Relaxed structures: CdGa4Sb4S

In CdGa4Sb4S, a fraction x of the S atoms was replaced by Te. Every composition used one cell of 20 atoms with 2 of these sites, and the atoms and the lattice relaxed.

CdGa4Sb4S (Cm), relaxed in r2SCAN (VASP):
{"group": "Cm", "cell": {"a": 7.452, "b": 4.321, "c": 17.691, "beta": 97.98}, "sites": [["Cd", "2a", 0.499, 0.5, 0.0003], ["Ga", "2a", 0.1057, 0.5, 0.8159], ["Ga", "2a", 0.2047, 0, 0.6142], ["Ga", "2a", 0.3047, 0.5, 0.4118], ["Ga", "2a", 0.4038, 0, 0.2097], ["S", "2a", 0.1481, 0.5, 0.9482], ["Sb", "2a", 0.0532, 0, 0.1589], ["Sb", "2a", 0.2555, 0, 0.7659], ["Sb", "2a", 0.3542, 0.5, 0.5635], ["Sb", "2a", 0.4543, 0, 0.3612]]}

CdGa4Sb4S (Cm), relaxed in PBEsol (VASP):
{"group": "Cm", "cell": {"a": 7.4, "b": 4.319, "c": 17.625, "beta": 97.85}, "sites": [["Cd", "2a", 0.0001, 0, 0.001], ["Ga", "2a", 0.0951, 0.5, 0.7911], ["Ga", "2a", 0.1949, 0, 0.588], ["Ga", "2a", 0.2951, 0.5, 0.385], ["Ga", "2a", 0.3944, 0, 0.1829], ["S", "2a", 0.3508, 0, 0.0504], ["Sb", "2a", 0.0469, 0.5, 0.6395], ["Sb", "2a", 0.1468, 0, 0.4364], ["Sb", "2a", 0.2455, 0.5, 0.2334], ["Sb", "2a", 0.4472, 0.5, 0.8426]]}

CdGa4Sb4S (Cm), relaxed in SG4 (VASP):
{"group": "Cm", "cell": {"a": 7.395, "b": 4.307, "c": 17.575, "beta": 97.91}, "sites": [["Cd", "2a", 0.4998, 0.5, 0.0009], ["Ga", "2a", 0.0957, 0.5, 0.7909], ["Ga", "2a", 0.1952, 0, 0.5882], ["Ga", "2a", 0.2953, 0.5, 0.3854], ["Ga", "2a", 0.3948, 0, 0.1832], ["S", "2a", 0.3505, 0, 0.0505], ["Sb", "2a", 0.0465, 0.5, 0.6392], ["Sb", "2a", 0.1465, 0, 0.4364], ["Sb", "2a", 0.2455, 0.5, 0.2336], ["Sb", "2a", 0.447, 0.5, 0.8421]]}

CdGa4Sb4S (Cm), relaxed in HSE06 (VASP):
{"group": "Cm", "cell": {"a": 7.472, "b": 4.314, "c": 17.728, "beta": 98.07}, "sites": [["Cd", "2a", 0.4999, 0.5, 0.9997], ["Ga", "2a", 0.0968, 0.5, 0.7905], ["Ga", "2a", 0.1962, 0, 0.5883], ["Ga", "2a", 0.2954, 0.5, 0.3858], ["Ga", "2a", 0.3945, 0, 0.1839], ["S", "2a", 0.3505, 0, 0.0518], ["Sb", "2a", 0.0463, 0.5, 0.6388], ["Sb", "2a", 0.1456, 0, 0.4365], ["Sb", "2a", 0.2445, 0.5, 0.234], ["Sb", "2a", 0.447, 0.5, 0.8412]]}

Cd2Ga8Sb8TeS (Pm), relaxed in PBEsol (VASP):
{"group": "Pm", "cell": {"a": 7.454, "b": 4.355, "c": 17.869, "beta": 97.79}, "sites": [["Cd", "1a", 0.0222, 0, 0.9905], ["Cd", "1b", 0.4741, 0.5, 0.9952], ["Ga", "1a", 0.197, 0, 0.5857], ["Ga", "1a", 0.3941, 0, 0.184], ["Ga", "1a", 0.5932, 0, 0.7913], ["Ga", "1a", 0.7936, 0, 0.3906], ["Ga", "1b", 0.0927, 0.5, 0.7835], ["Ga", "1b", 0.2992, 0.5, 0.3869], ["Ga", "1b", 0.6935, 0.5, 0.5904], ["Ga", "1b", 0.8996, 0.5, 0.1969], ["S", "1a", 0.3548, 0, 0.0524], ["Sb", "1a", 0.1479, 0, 0.4358], ["Sb", "1a", 0.5461, 0, 0.6409], ["Sb", "1a", 0.7428, 0, 0.241], ["Sb", "1a", 0.9487, 0, 0.8349], ["Sb", "1b", 0.0471, 0.5, 0.6346], ["Sb", "1b", 0.2518, 0.5, 0.237], ["Sb", "1b", 0.4398, 0.5, 0.8392], ["Sb", "1b", 0.6469, 0.5, 0.441], ["Te", "1b", 0.8486, 0.5, 0.0489]]}

Cd2Ga8Sb8TeS (Pm), relaxed in SG4 (VASP):
{"group": "Pm", "cell": {"a": 7.454, "b": 4.336, "c": 17.808, "beta": 97.81}, "sites": [["Cd", "1a", 0.0234, 0, 0.9902], ["Cd", "1b", 0.4745, 0.5, 0.995], ["Ga", "1a", 0.1974, 0, 0.5857], ["Ga", "1a", 0.394, 0, 0.1843], ["Ga", "1a", 0.5944, 0, 0.7913], ["Ga", "1a", 0.7936, 0, 0.391], ["Ga", "1b", 0.0937, 0.5, 0.7831], ["Ga", "1b", 0.2995, 0.5, 0.3872], ["Ga", "1b", 0.6939, 0.5, 0.5908], ["Ga", "1b", 0.8995, 0.5, 0.1973], ["S", "1a", 0.3554, 0, 0.0527], ["Sb", "1a", 0.1471, 0, 0.4356], ["Sb", "1a", 0.5451, 0, 0.6408], ["Sb", "1a", 0.7419, 0, 0.2413], ["Sb", "1a", 0.9486, 0, 0.8343], ["Sb", "1b", 0.046, 0.5, 0.6341], ["Sb", "1b", 0.2511, 0.5, 0.2372], ["Sb", "1b", 0.4395, 0.5, 0.8387], ["Sb", "1b", 0.6461, 0.5, 0.4412], ["Te", "1b", 0.8487, 0.5, 0.0491]]}

Cd2Ga8Sb8TeS (Pm), relaxed in HSE06 (VASP):
{"group": "Pm", "cell": {"a": 7.523, "b": 4.345, "c": 17.987, "beta": 97.98}, "sites": [["Cd", "1a", 0.0216, 0, 0.9898], ["Cd", "1b", 0.476, 0.5, 0.9945], ["Ga", "1a", 0.1973, 0, 0.5861], ["Ga", "1a", 0.3942, 0, 0.1851], ["Ga", "1a", 0.5952, 0, 0.7903], ["Ga", "1a", 0.7939, 0, 0.3908], ["Ga", "1b", 0.0948, 0.5, 0.7833], ["Ga", "1b", 0.2989, 0.5, 0.3876], ["Ga", "1b", 0.6947, 0.5, 0.59], ["Ga", "1b", 0.8996, 0.5, 0.1973], ["S", "1a", 0.354, 0, 0.0538], ["Sb", "1a", 0.1464, 0, 0.4361], ["Sb", "1a", 0.5452, 0, 0.6398], ["Sb", "1a", 0.7422, 0, 0.2413], ["Sb", "1a", 0.9486, 0, 0.8341], ["Sb", "1b", 0.0459, 0.5, 0.6345], ["Sb", "1b", 0.2503, 0.5, 0.2376], ["Sb", "1b", 0.4406, 0.5, 0.8381], ["Sb", "1b", 0.6457, 0.5, 0.4406], ["Te", "1b", 0.8487, 0.5, 0.0501]]}

CdGa4Sb4Te (Cm), relaxed in r2SCAN (VASP):
{"group": "Cm", "cell": {"a": 7.564, "b": 4.387, "c": 18.247, "beta": 97.82}, "sites": [["Cd", "2a", 0.0055, 0, 0.0165], ["Ga", "2a", 0.1008, 0.5, 0.8012], ["Ga", "2a", 0.202, 0, 0.6071], ["Ga", "2a", 0.3031, 0.5, 0.4122], ["Ga", "2a", 0.4072, 0, 0.2174], ["Sb", "2a", 0.0576, 0, 0.1696], ["Sb", "2a", 0.2517, 0, 0.7544], ["Sb", "2a", 0.3526, 0.5, 0.5594], ["Sb", "2a", 0.454, 0, 0.3646], ["Te", "2a", 0.1488, 0.5, 0.9474]]}

CdGa4Sb4Te (Cm), relaxed in PBEsol (VASP):
{"group": "Cm", "cell": {"a": 7.519, "b": 4.392, "c": 18.153, "beta": 97.73}, "sites": [["Cd", "2a", 0.0048, 0, 0.0157], ["Ga", "2a", 0.1013, 0.5, 0.8017], ["Ga", "2a", 0.2033, 0, 0.6075], ["Ga", "2a", 0.3049, 0.5, 0.4122], ["Ga", "2a", 0.4071, 0, 0.2167], ["Sb", "2a", 0.056, 0, 0.1687], ["Sb", "2a", 0.2513, 0, 0.755], ["Sb", "2a", 0.3526, 0.5, 0.5595], ["Sb", "2a", 0.454, 0, 0.3641], ["Te", "2a", 0.1479, 0.5, 0.9485]]}

CdGa4Sb4Te (Cm), relaxed in SG4 (VASP):
{"group": "Cm", "cell": {"a": 7.505, "b": 4.377, "c": 18.123, "beta": 97.82}, "sites": [["Cd", "2a", 0.4952, 0.5, 0.984], ["Ga", "2a", 0.0935, 0.5, 0.783], ["Ga", "2a", 0.1956, 0, 0.5879], ["Ga", "2a", 0.2969, 0.5, 0.3927], ["Ga", "2a", 0.3981, 0, 0.1986], ["Sb", "2a", 0.046, 0.5, 0.6356], ["Sb", "2a", 0.1472, 0, 0.4405], ["Sb", "2a", 0.2479, 0.5, 0.2453], ["Sb", "2a", 0.444, 0.5, 0.8308], ["Te", "2a", 0.3524, 0, 0.0519]]}

CdGa4Sb4Te (Cm), relaxed in HSE06 (VASP):
{"group": "Cm", "cell": {"a": 7.58, "b": 4.376, "c": 18.287, "beta": 97.96}, "sites": [["Cd", "2a", 0.4949, 0.5, 0.9838], ["Ga", "2a", 0.0945, 0.5, 0.7828], ["Ga", "2a", 0.196, 0, 0.5879], ["Ga", "2a", 0.2972, 0.5, 0.3928], ["Ga", "2a", 0.3992, 0, 0.1986], ["Sb", "2a", 0.0453, 0.5, 0.6355], ["Sb", "2a", 0.1466, 0, 0.4405], ["Sb", "2a", 0.2481, 0.5, 0.2454], ["Sb", "2a", 0.4438, 0.5, 0.8306], ["Te", "2a", 0.3511, 0, 0.0526]]}
